Relaxed structures: In0.3125Ga0.6875As0.25Sb0.75/In0.25Al0.75Sb on GaSb(001)

Each layer is strained to the substrate's lattice, and an alloy is one quasirandom cell.

A superlattice of the two layers (Al17As6Ga15In16Sb42), relaxed in r2SCAN:
96
Lattice="8.6394 0 0 0 8.6394 0 0 0 37.6123" pbc="T T T"
Ga 4.391 4.337 0.74
Ga 8.565 4.341 0.685
Ga 4.376 8.607 0.805
In 8.599 8.617 0.823
Sb 2.144 4.327 2.1
As 2.28 8.63 2.131
Sb 6.493 4.418 2.334
As 6.372 8.539 2.299
In 2.216 2.07 3.715
In 2.182 6.57 3.746
In 6.442 2.035 3.825
Ga 6.446 6.618 3.847
Sb 0.05 2.01 5.428
Sb 8.584 6.629 5.404
Sb 4.364 6.523 5.47
Sb 4.285 2.134 5.551
Ga 4.324 4.346 6.957
In 8.632 4.311 6.956
Ga 0.106 0.009 7.1
Ga 4.229 8.629 7.071
As 2.186 0.009 8.508
Sb 6.469 0.018 8.505
Sb 2.267 4.319 8.563
Sb 6.369 4.293 8.58
Ga 2.196 6.604 9.919
Ga 2.276 2.045 10.003
Ga 6.449 6.506 9.997
Ga 6.344 2.119 10.089
Sb 0.001 2.176 11.426
Sb 0.024 6.46 11.405
As 4.303 2.064 11.518
Sb 4.299 6.54 11.497
Ga 4.299 4.215 12.792
Ga 0.015 4.326 12.909
Ga 4.32 0.058 13.064
In 8.627 8.628 13.148
Sb 6.434 4.384 14.348
Sb 2.199 4.298 14.361
As 2.281 0.026 14.49
As 6.351 8.574 14.527
Ga 6.395 6.534 15.928
In 6.433 2.117 15.989
In 2.233 6.539 16.02
In 2.215 2.107 16.07
Sb 8.51 6.431 17.51
Sb 8.611 2.216 17.679
Sb 4.447 6.489 17.709
Sb 4.361 2.156 17.823
Al 8.567 4.367 19.188
Al 4.375 4.349 19.282
Al 4.392 8.616 19.298
In 8.566 8.594 19.258
Sb 2.127 4.367 20.673
Sb 2.233 8.607 20.784
Sb 6.498 4.324 20.889
Sb 6.405 0.005 21.006
In 2.157 2.197 22.423
Al 6.478 2.192 22.501
In 2.163 6.453 22.505
Al 6.475 6.456 22.477
Sb 4.381 2.178 24.113
Sb 8.575 2.168 24.117
Sb 4.419 6.464 24.12
Sb 8.539 6.476 24.115
Al 4.354 8.636 25.639
Al 8.603 8.635 25.649
Al 4.352 4.325 25.653
Al 8.601 4.329 25.66
Sb 2.167 4.402 27.132
Sb 2.161 8.558 27.139
Sb 6.477 0.004 27.245
Sb 6.465 4.317 27.239
In 2.175 2.167 28.786
Al 6.464 2.168 28.78
Al 2.176 6.472 28.778
Al 6.466 6.473 28.779
Sb 8.633 6.396 30.296
Sb 4.418 2.152 30.437
Sb 8.542 2.244 30.377
Sb 4.33 6.485 30.359
Al 4.358 4.335 31.93
Al 8.59 4.339 31.968
Al 4.365 8.622 31.952
In 8.594 8.619 31.967
Sb 2.171 4.301 33.406
Sb 2.251 0.018 33.504
Sb 6.452 4.337 33.573
Sb 6.386 8.625 33.66
In 2.202 2.19 35.224
Al 6.442 2.179 35.151
In 2.205 6.449 35.157
Al 6.445 6.462 35.172
Sb 8.56 6.423 36.725
Sb 8.525 2.217 36.766
Sb 4.41 6.479 36.843
Sb 4.443 2.15 36.888
